Relaxed structures: amorphous Al0.9Tm0.1O1.5 on 4H-SiC

The learned potential PET-MAD made the insulator by melting and quenching. DFT then relaxed each cell, the stacks only partly.

A periodic stack with two interfaces, and hydrogen caps where the channel is cut (Al40C120H24O78Si120Tm4), relaxed in r2SCAN:
386
Lattice="9.2284 5.328 0 -9.2284 5.328 0 0 0 44.2575" pbc="T T T"
Si 1.509 2.684 -0.003
Si 4.588 2.651 0.029
Si -6.209 5.303 0.033
Si 0.02 5.341 0.022
Si 6.144 5.298 0.042
Si 0.001 10.615 0.041
Si 1.492 7.958 0.07
C -1.567 4.429 0.479
C 0.001 1.753 0.622
C 3.037 1.759 0.626
C -4.645 4.427 0.59
C 1.552 4.442 0.625
C 4.607 4.427 0.624
C -3.096 7.08 0.598
C 3.066 7.077 0.584
C 6.139 7.082 0.641
C -1.545 9.726 0.597
C -0.021 7.079 0.689
C 1.522 9.739 0.66
Si 0.002 1.771 2.511
Si 3.066 1.771 2.515
Si -4.617 4.44 2.498
Si -1.549 4.441 2.465
Si 1.546 4.443 2.514
Si 4.611 4.44 2.518
Si -3.075 7.095 2.493
Si -0.006 7.099 2.537
Si 3.075 7.093 2.5
Si 6.151 7.1 2.514
Si -1.539 9.757 2.505
Si 1.537 9.766 2.539
C -1.538 0.888 3.142
C 1.538 0.888 3.142
C -6.152 3.552 3.142
C -3.076 3.552 3.142
C 0 3.552 3.142
C 3.076 3.552 3.142
C 6.152 3.552 3.142
C -4.614 6.216 3.142
C -1.538 6.216 3.142
C 1.538 6.216 3.142
C 4.614 6.216 3.142
C 0 8.88 3.142
Si -1.538 0.888 5.036
Si 1.538 0.888 5.036
Si -6.152 3.552 5.036
Si -3.076 3.552 5.036
Si 0 3.552 5.036
Si 3.076 3.552 5.036
Si 6.152 3.552 5.036
Si -4.614 6.216 5.036
Si -1.538 6.216 5.036
Si 1.538 6.216 5.036
Si 4.614 6.216 5.036
Si 0 8.88 5.036
C -3.076 1.776 5.666
C 0 1.776 5.666
C 3.076 1.776 5.666
C -7.69 4.44 5.666
C -4.614 4.44 5.666
C -1.538 4.44 5.666
C 1.538 4.44 5.666
C 4.614 4.44 5.666
C 7.69 4.44 5.666
C -3.076 7.104 5.666
C 0 7.104 5.666
C 3.076 7.104 5.666
Si -3.076 1.776 7.554
Si 0 1.776 7.554
Si 3.076 1.776 7.554
Si -7.69 4.44 7.554
Si -4.614 4.44 7.554
Si -1.538 4.44 7.554
Si 1.538 4.44 7.554
Si 4.614 4.44 7.554
Si 7.69 4.44 7.554
Si -3.076 7.104 7.554
Si 0 7.104 7.554
Si 3.076 7.104 7.554
C 0 0 8.178
C -4.614 2.664 8.178
C -1.538 2.664 8.178
C 1.538 2.664 8.178
C 4.614 2.664 8.178
C -6.152 5.328 8.178
C -3.076 5.328 8.178
C 0 5.328 8.178
C 3.076 5.328 8.178
C 6.152 5.328 8.178
C -1.538 7.992 8.178
C 1.538 7.992 8.178
Si 0 0 10.071
Si -4.614 2.664 10.071
Si -1.538 2.664 10.071
Si 1.538 2.664 10.071
Si 4.614 2.664 10.071
Si -6.152 5.328 10.071
Si -3.076 5.328 10.071
Si 0 5.328 10.071
Si 3.076 5.328 10.071
Si 6.152 5.328 10.071
Si -1.538 7.992 10.071
Si 1.538 7.992 10.071
C -3.076 1.776 10.702
C 0 1.776 10.702
C 3.076 1.776 10.702
C -7.69 4.44 10.702
C -4.614 4.44 10.702
C -1.538 4.44 10.702
C 1.538 4.44 10.702
C 4.614 4.44 10.702
C 7.69 4.44 10.702
C -3.076 7.104 10.702
C 0 7.104 10.702
C 3.076 7.104 10.702
H -3.076 1.776 11.772
H 0 1.776 11.772
H 3.076 1.776 11.772
H -7.69 4.44 11.772
H -4.614 4.44 11.772
H -1.538 4.44 11.772
H 1.538 4.44 11.772
H 4.614 4.44 11.772
H 7.69 4.44 11.772
H -3.076 7.104 11.772
H 0 7.104 11.772
H 3.076 7.104 11.772
H -3.076 1.776 15.632
H 0 1.776 15.632
H 3.076 1.776 15.632
H -7.69 4.44 15.632
H -4.614 4.44 15.632
H -1.538 4.44 15.632
H 1.538 4.44 15.632
H 4.614 4.44 15.632
H 7.69 4.44 15.632
H -3.076 7.104 15.632
H 0 7.104 15.632
H 3.076 7.104 15.632
C -3.076 1.776 16.702
C 0 1.776 16.702
C 3.076 1.776 16.702
C -7.69 4.44 16.702
C -4.614 4.44 16.702
C -1.538 4.44 16.702
C 1.538 4.44 16.702
C 4.614 4.44 16.702
C 7.69 4.44 16.702
C -3.076 7.104 16.702
C 0 7.104 16.702
C 3.076 7.104 16.702
Si 0 0 17.333
Si -4.614 2.664 17.333
Si -1.538 2.664 17.333
Si 1.538 2.664 17.333
Si 4.614 2.664 17.333
Si -6.152 5.328 17.333
Si -3.076 5.328 17.333
Si 0 5.328 17.333
Si 3.076 5.328 17.333
Si 6.152 5.328 17.333
Si -1.538 7.992 17.333
Si 1.538 7.992 17.333
C 0 0 19.227
C -4.614 2.664 19.227
C -1.538 2.664 19.227
C 1.538 2.664 19.227
C 4.614 2.664 19.227
C -6.152 5.328 19.227
C -3.076 5.328 19.227
C 0 5.328 19.227
C 3.076 5.328 19.227
C 6.152 5.328 19.227
C -1.538 7.992 19.227
C 1.538 7.992 19.227
Si -3.076 1.776 19.85
Si 0 1.776 19.85
Si 3.076 1.776 19.85
Si -7.69 4.44 19.85
Si -4.614 4.44 19.85
Si -1.538 4.44 19.85
Si 1.538 4.44 19.85
Si 4.614 4.44 19.85
Si 7.69 4.44 19.85
Si -3.076 7.104 19.85
Si 0 7.104 19.85
Si 3.076 7.104 19.85
C -3.076 1.776 21.738
C 0 1.776 21.738
C 3.076 1.776 21.738
C -7.69 4.44 21.738
C -4.614 4.44 21.738
C -1.538 4.44 21.738
C 1.538 4.44 21.738
C 4.614 4.44 21.738
C 7.69 4.44 21.738
C -3.076 7.104 21.738
C 0 7.104 21.738
C 3.076 7.104 21.738
Si -1.538 0.888 22.368
Si 1.538 0.888 22.368
Si -6.152 3.552 22.368
Si -3.076 3.552 22.368
Si 0 3.552 22.368
Si 3.076 3.552 22.368
Si 6.152 3.552 22.368
Si -4.614 6.216 22.368
Si -1.538 6.216 22.368
Si 1.538 6.216 22.368
Si 4.614 6.216 22.368
Si 0 8.88 22.368
C -1.538 0.888 24.262
C 1.538 0.888 24.262
C -6.152 3.552 24.262
C -3.076 3.552 24.262
C 0 3.552 24.262
C 3.076 3.552 24.262
C 6.152 3.552 24.262
C -4.614 6.216 24.262
C -1.538 6.216 24.262
C 1.538 6.216 24.262
C 4.614 6.216 24.262
C 0 8.88 24.262
Si -3.074 1.777 24.884
Si 0 1.783 24.883
Si -7.68 4.444 24.88
Si -1.534 4.44 24.893
Si 1.54 4.441 24.895
Si 4.619 4.441 24.898
Si 7.691 4.446 24.906
Si -4.616 4.451 24.892
Si -6.152 7.099 24.9
Si -3.075 7.103 24.925
Si 0 7.103 24.917
Si 3.083 7.101 24.886
C -7.654 4.454 26.748
C -3.07 1.796 26.777
C 0.005 1.801 26.761
C -1.52 4.443 26.778
C 1.554 4.45 26.79
C 4.633 4.45 26.801
C -4.603 4.475 26.783
C 7.705 4.475 26.819
C -6.15 7.104 26.787
C -3.068 7.114 26.843
C 0.015 7.11 26.828
C 3.107 7.105 26.77
Si -9.167 5.356 27.344
Si -4.607 2.71 27.357
Si -1.525 2.671 27.404
Si 1.545 2.67 27.41
Si 4.598 2.67 27.441
Si -6.134 5.338 27.445
Si -3.04 5.325 27.436
Si 0.011 5.319 27.418
Si 3.086 5.333 27.394
Si 6.153 5.363 27.403
Si 1.579 8.014 27.384
Si -1.522 8.017 27.486
O 1.514 2.608 29.044
O -4.492 2.852 29.013
O -8.983 5.443 28.974
O 1.786 8.107 28.956
O -1.652 2.663 29.081
O 4.444 2.78 29.051
O -2.99 5.13 29.069
O 0 5.107 29.063
O 3.068 5.258 29.061
O -6.09 5.361 29.149
O 6.064 5.546 29.122
O -1.513 8.163 29.083
Al 1.544 1.028 30.007
Al -3.168 2.077 29.954
Al -1.367 4.377 30.225
Al -4.49 4.474 30.157
Al 1.514 4.71 30.26
Al 4.481 4.942 30.269
Tm -1.182 9.794 30.33
Al 2.013 7.986 30.618
Al -4.99 7.527 30.694
O -2.962 3.585 31.016
O 0.15 3.816 31.141
O 1.436 6.348 31.065
O 5.363 3.587 31.174
O -4.25 5.979 31.195
O 5.096 6.445 31.186
O 2.612 1.828 31.255
O -5.702 3.369 31.342
O 3.06 4.488 31.35
O 0.424 8.587 31.276
O 0.386 0.589 31.402
O -1.383 5.985 31.549
Al 0.059 6.92 31.976
Al -2.931 6.011 32.327
O 7.506 4.478 32.481
Al 4.507 7.584 32.467
Tm 0.929 2.387 32.567
Al 5.931 3.894 32.832
Al 3.228 4.995 33.053
Tm 0.221 9.763 33.156
O -3.253 7.521 33.336
O 3.103 6.782 33.372
O 0.459 7.521 33.588
O 2.021 3.942 33.744
O -3.515 2.441 33.778
O 4.815 4.791 33.807
O -3.131 5.137 33.873
O 0.828 0.917 34.187
O -0.628 3.657 34.367
Al -2.393 3.643 34.525
Al 1.889 7.361 34.707
Al -3.678 6.602 34.751
Al 0.882 4.224 35.001
O 1.594 9.16 35.406
O 1.191 5.897 35.602
O -5.195 6.647 35.63
O 8.209 4.831 35.676
Al -8.569 5.409 35.717
Tm 5.272 6.74 35.74
O 3.309 7.482 35.948
O -2.817 3.287 36.194
O -2.731 6.663 36.204
O 1.794 3.614 36.54
Al 2.723 2.05 36.667
Al 2.753 8.948 36.829
O -7.605 6.078 36.976
Al 7.319 4.359 37.095
O 5.625 4.825 37.198
Al 1.613 5.311 37.224
Al -4.263 6.03 37.248
O -4.993 4.411 37.433
Al -1.537 6.427 37.494
O -0.049 5.459 37.932
O -1.223 8.128 37.865
Al -3.217 3.556 38.041
O 5.479 7.165 38.018
O -5.236 7.405 37.975
O 1.649 8.404 38.218
O 8.341 5.209 38.347
O -2.801 5.43 38.267
O 2.876 5.896 38.268
Al 4.692 5.669 38.581
O -1.417 3.089 38.788
Al 0.037 9.026 38.81
Al -1.389 1.357 39.228
Al -0.465 4.484 39.401
Al 2.439 7.293 39.545
Al 4.183 2.582 39.629
O 4.611 4.285 39.889
O -3.612 3.893 40.099
O 0.978 3.889 40.271
O 4.133 6.73 40.264
O 6.657 6.034 40.406
O -4.001 6.739 40.402
O -0.109 1.288 40.508
O -1.211 5.72 40.476
O 0.108 8.759 40.536
O 2.847 1.863 40.584
O 1.334 6.414 40.587
O 2.778 8.861 40.577
Al -2.92 5.408 40.681
Al 1.213 2.294 40.996
Al -4.805 3.029 40.996
Al 5.019 5.449 41.254
Al -0.142 7.081 41.526
Al 1.611 4.963 41.619
Al 1.436 9.454 41.656
Al 7.829 6.109 41.789
Al -5.138 6.494 41.805
O 3.195 5.221 42.491
O -3.501 5.412 42.477
O -1.511 2.327 42.616
O 1.43 2.932 42.62
O -6.361 5.324 42.585
O 6.198 5.285 42.633
O -1.43 7.695 42.598
O 4.674 7.908 42.63
O 0.037 10.536 42.615
O 4.454 2.611 42.687
O 0.275 5.522 42.655
O 1.301 8.048 42.707
Si -3.154 5.333 44.131
Si -1.55 2.601 44.209
Si 3.103 5.301 44.202
Si -1.541 7.918 44.195
Si 4.614 7.968 44.239

A periodic stack with two interfaces, and hydrogen caps where the channel is cut (Al40C120H24O78Si120Tm4), relaxed in r2SCAN:
386
Lattice="9.2284 5.328 0 -9.2284 5.328 0 0 0 44.9265" pbc="T T T"
Si -1.536 2.684 -0.004
Si 3.045 5.378 0.024
Si 6.129 5.386 0.003
Si -1.57 8.016 0.036
Si 1.519 8.01 0.036
Si 0.016 10.635 -0.004
Si 1.541 2.661 0.083
Si -0.001 5.352 0.123
C -3.083 1.821 0.601
C -0.002 1.758 0.635
C 3.113 1.805 0.564
C -7.67 4.455 0.623
C -4.608 4.468 0.612
C -1.543 4.459 0.632
C 4.595 4.479 0.609
C 7.682 4.475 0.615
C -3.076 7.112 0.612
C 3.072 7.149 0.628
C 1.541 4.44 0.667
C -0.019 7.132 0.655
Si -3.079 1.785 2.501
Si -0.004 1.766 2.521
Si -7.683 4.441 2.515
Si -4.614 4.444 2.498
Si -1.546 4.444 2.514
Si 1.543 4.435 2.542
Si 4.609 4.444 2.499
Si 7.689 4.449 2.512
Si -6.137 7.109 2.492
Si -3.078 7.101 2.497
Si -0.008 7.108 2.536
Si 3.08 7.115 2.513
C -1.538 0.888 3.142
C 1.538 0.888 3.142
C -6.152 3.552 3.142
C -3.076 3.552 3.142
C 0 3.552 3.142
C 3.076 3.552 3.142
C 6.152 3.552 3.142
C -4.614 6.216 3.142
C -1.538 6.216 3.142
C 1.538 6.216 3.142
C 4.614 6.216 3.142
C 0 8.88 3.142
Si -1.538 0.888 5.036
Si 1.538 0.888 5.036
Si -6.152 3.552 5.036
Si -3.076 3.552 5.036
Si 0 3.552 5.036
Si 3.076 3.552 5.036
Si 6.152 3.552 5.036
Si -4.614 6.216 5.036
Si -1.538 6.216 5.036
Si 1.538 6.216 5.036
Si 4.614 6.216 5.036
Si 0 8.88 5.036
C -3.076 1.776 5.666
C 0 1.776 5.666
C 3.076 1.776 5.666
C -7.69 4.44 5.666
C -4.614 4.44 5.666
C -1.538 4.44 5.666
C 1.538 4.44 5.666
C 4.614 4.44 5.666
C 7.69 4.44 5.666
C -3.076 7.104 5.666
C 0 7.104 5.666
C 3.076 7.104 5.666
Si -3.076 1.776 7.554
Si 0 1.776 7.554
Si 3.076 1.776 7.554
Si -7.69 4.44 7.554
Si -4.614 4.44 7.554
Si -1.538 4.44 7.554
Si 1.538 4.44 7.554
Si 4.614 4.44 7.554
Si 7.69 4.44 7.554
Si -3.076 7.104 7.554
Si 0 7.104 7.554
Si 3.076 7.104 7.554
C 0 0 8.178
C -4.614 2.664 8.178
C -1.538 2.664 8.178
C 1.538 2.664 8.178
C 4.614 2.664 8.178
C -6.152 5.328 8.178
C -3.076 5.328 8.178
C 0 5.328 8.178
C 3.076 5.328 8.178
C 6.152 5.328 8.178
C -1.538 7.992 8.178
C 1.538 7.992 8.178
Si 0 0 10.071
Si -4.614 2.664 10.071
Si -1.538 2.664 10.071
Si 1.538 2.664 10.071
Si 4.614 2.664 10.071
Si -6.152 5.328 10.071
Si -3.076 5.328 10.071
Si 0 5.328 10.071
Si 3.076 5.328 10.071
Si 6.152 5.328 10.071
Si -1.538 7.992 10.071
Si 1.538 7.992 10.071
C -3.076 1.776 10.702
C 0 1.776 10.702
C 3.076 1.776 10.702
C -7.69 4.44 10.702
C -4.614 4.44 10.702
C -1.538 4.44 10.702
C 1.538 4.44 10.702
C 4.614 4.44 10.702
C 7.69 4.44 10.702
C -3.076 7.104 10.702
C 0 7.104 10.702
C 3.076 7.104 10.702
H -3.076 1.776 11.772
H 0 1.776 11.772
H 3.076 1.776 11.772
H -7.69 4.44 11.772
H -4.614 4.44 11.772
H -1.538 4.44 11.772
H 1.538 4.44 11.772
H 4.614 4.44 11.772
H 7.69 4.44 11.772
H -3.076 7.104 11.772
H 0 7.104 11.772
H 3.076 7.104 11.772
H -3.076 1.776 15.632
H 0 1.776 15.632
H 3.076 1.776 15.632
H -7.69 4.44 15.632
H -4.614 4.44 15.632
H -1.538 4.44 15.632
H 1.538 4.44 15.632
H 4.614 4.44 15.632
H 7.69 4.44 15.632
H -3.076 7.104 15.632
H 0 7.104 15.632
H 3.076 7.104 15.632
C -3.076 1.776 16.702
C 0 1.776 16.702
C 3.076 1.776 16.702
C -7.69 4.44 16.702
C -4.614 4.44 16.702
C -1.538 4.44 16.702
C 1.538 4.44 16.702
C 4.614 4.44 16.702
C 7.69 4.44 16.702
C -3.076 7.104 16.702
C 0 7.104 16.702
C 3.076 7.104 16.702
Si 0 0 17.333
Si -4.614 2.664 17.333
Si -1.538 2.664 17.333
Si 1.538 2.664 17.333
Si 4.614 2.664 17.333
Si -6.152 5.328 17.333
Si -3.076 5.328 17.333
Si 0 5.328 17.333
Si 3.076 5.328 17.333
Si 6.152 5.328 17.333
Si -1.538 7.992 17.333
Si 1.538 7.992 17.333
C 0 0 19.227
C -4.614 2.664 19.227
C -1.538 2.664 19.227
C 1.538 2.664 19.227
C 4.614 2.664 19.227
C -6.152 5.328 19.227
C -3.076 5.328 19.227
C 0 5.328 19.227
C 3.076 5.328 19.227
C 6.152 5.328 19.227
C -1.538 7.992 19.227
C 1.538 7.992 19.227
Si -3.076 1.776 19.85
Si 0 1.776 19.85
Si 3.076 1.776 19.85
Si -7.69 4.44 19.85
Si -4.614 4.44 19.85
Si -1.538 4.44 19.85
Si 1.538 4.44 19.85
Si 4.614 4.44 19.85
Si 7.69 4.44 19.85
Si -3.076 7.104 19.85
Si 0 7.104 19.85
Si 3.076 7.104 19.85
C -3.076 1.776 21.738
C 0 1.776 21.738
C 3.076 1.776 21.738
C -7.69 4.44 21.738
C -4.614 4.44 21.738
C -1.538 4.44 21.738
C 1.538 4.44 21.738
C 4.614 4.44 21.738
C 7.69 4.44 21.738
C -3.076 7.104 21.738
C 0 7.104 21.738
C 3.076 7.104 21.738
Si -1.538 0.888 22.369
Si 1.538 0.888 22.369
Si -6.152 3.552 22.369
Si -3.076 3.552 22.369
Si 0 3.552 22.369
Si 3.076 3.552 22.369
Si 6.152 3.552 22.369
Si -4.614 6.216 22.369
Si -1.538 6.216 22.369
Si 1.538 6.216 22.369
Si 4.614 6.216 22.369
Si 0 8.88 22.369
C -1.538 0.888 24.262
C 1.538 0.888 24.262
C -6.152 3.552 24.262
C -3.076 3.552 24.262
C 0 3.552 24.262
C 3.076 3.552 24.262
C 6.152 3.552 24.262
C -4.614 6.216 24.262
C -1.538 6.216 24.262
C 1.538 6.216 24.262
C 4.614 6.216 24.262
C 0 8.88 24.262
Si 0.001 1.767 24.882
Si -4.613 4.436 24.87
Si -1.532 4.437 24.877
Si 1.535 4.432 24.93
Si 4.614 4.441 24.92
Si -6.157 7.096 24.902
Si -3.078 7.099 24.893
Si 0.006 7.094 24.882
Si 3.078 7.104 24.916
Si 6.151 7.095 24.876
Si -1.534 9.767 24.874
Si 1.531 9.761 24.875
C -4.608 4.417 26.744
C -1.522 9.744 26.749
C -0.004 1.737 26.75
C -1.53 4.417 26.753
C 4.619 4.431 26.844
C -6.165 7.061 26.792
C -3.077 7.079 26.796
C 0.012 7.065 26.762
C 3.086 7.103 26.847
C 6.158 7.07 26.751
C 1.519 9.731 26.753
C 1.529 4.407 26.863
Si -1.526 2.634 27.347
Si -6.17 5.262 27.347
Si -3.071 5.286 27.347
Si -1.521 7.968 27.336
Si -4.561 2.651 27.396
Si -0.029 5.306 27.433
Si 6.199 5.308 27.396
Si -4.64 7.958 27.43
Si 1.516 7.969 27.414
Si 0.012 10.632 27.384
Si 1.515 2.594 27.466
Si 3.066 5.314 27.49
O -1.556 2.631 28.964
O 4.496 2.596 29.021
O -6.202 4.893 28.962
O -3.12 5.105 29.005
O 6.519 5.41 29.042
O -1.383 8.065 28.96
O 1.384 2.384 29.051
O -4.296 2.768 29.052
O 2.984 5.401 29.098
O -0.277 5.465 29.093
O 1.338 7.999 29.094
O 0.087 10.557 29.083
Al -4.716 4.375 29.879
Al -2.812 1.79 30.026
Al -1.653 9.527 30.005
Al -1.743 4.921 30.173
Al -0.026 7.098 30.17
Al 1.498 9.52 30.165
Al 0.458 1.516 30.267
Al 3.097 5.982 30.69
Al -4.389 7.617 30.651
O -4.491 5.819 30.933
O 4.935 6.394 30.949
O -1.286 1.146 31.031
O -3.024 8.702 31.003
O -0.213 8.824 31.015
O -5.977 3.66 31.112
O -7.623 5.707 31.131
O -1.394 6.354 31.134
O -2.311 3.537 31.183
O 1.461 6.526 31.36
O 0.608 2.936 31.554
O 3.45 2.287 31.875
Al -6.012 5.844 31.884
Al -1.098 2.6 32.129
O 3.28 4.825 32.078
Al 2.176 3.393 32.329
Al 4.924 5.59 32.518
Tm -1.797 7.998 32.638
Al 3.423 8.565 32.846
Al 1.139 6.727 33.174
O -5.544 4.952 33.346
O 4.415 7.137 33.345
O 1.636 8.433 33.264
O 6.146 4.709 33.379
O -0.503 6.593 33.712
O -0.996 2.416 33.811
O 1.753 3.253 34.08
O -3.043 7.616 34.433
O -7.999 5.714 34.452
O 2.197 6.165 34.501
Al 0.445 1.962 34.614
Al 1.635 9.366 34.749
Al 5.692 3.932 34.895
Al -5.092 4.927 35.085
Al 3.972 6.81 35.054
O -3.447 4.524 35.198
Al 2.356 4.535 35.193
O 4.14 4.844 35.224
O 3.321 8.588 35.184
Tm -1.829 6.042 35.389
O -5.877 5.967 36.174
O 5.575 6.994 36.194
O 0.273 1.721 36.383
O 6.519 4.2 36.435
O 1.127 9.469 36.438
Al -3.049 3.387 36.477
O -1.44 4.181 36.614
O 1.498 4.461 36.639
Al -7.536 5.88 36.604
O -0.683 7.385 36.595
Al 6.024 5.636 37.424
Al 0.069 4.393 37.519
Al 0.602 8.21 37.515
O -2.991 6.501 37.616
Al -2.142 8.071 37.589
O -4.145 3.654 37.923
Al -0.162 1.57 38.124
O 1.461 0.858 38.357
O 4.579 5.927 38.517
O 7.563 5.963 38.472
O 2.064 7.626 38.511
O -0.416 3.155 38.738
Al -3.731 5.321 38.731
O -0.645 8.709 38.653
O 6.106 3.782 38.805
Al 4.009 7.698 38.822
O 0.035 5.639 38.857
O 3.269 3.033 39.245
Al 4.474 4.205 39.446
Al 7.57 4.466 39.563
Al -6.535 6.76 39.592
O -5.105 5.683 39.788
Al 1.174 6.655 39.791
Al -0.925 4.455 39.88
O -2.626 4.787 40.053
O 4.392 8.042 40.489
O 1.634 1.081 40.922
O 2.398 6.071 40.906
O 5.1 4.562 41.046
O 0.151 4.205 41.144
O 0.283 7.347 41.187
O -1.495 9.518 41.264
Tm -4.354 4.545 41.678
Tm 4.347 6.384 41.902
Al 6.159 3.874 42.349
Al -0.206 8.701 42.283
Al 1.35 6.284 42.377
Al -7.63 6.213 42.565
Al -0.006 3.604 42.681
O -4.648 2.782 43.239
O 4.929 2.873 43.228
O -3.136 5.285 43.237
O -6.182 5.412 43.232
O 0.238 10.493 43.23
O 1.371 2.56 43.321
O -1.375 2.764 43.305
O 6.055 5.405 43.293
O 2.838 5.585 43.329
O 1.284 7.925 43.308
O -1.587 8.203 43.313
O 0.169 5.28 43.395
Si 4.677 2.721 44.821
Si -3.076 5.343 44.84
Si -4.619 2.721 44.876
Si -6.116 5.342 44.901
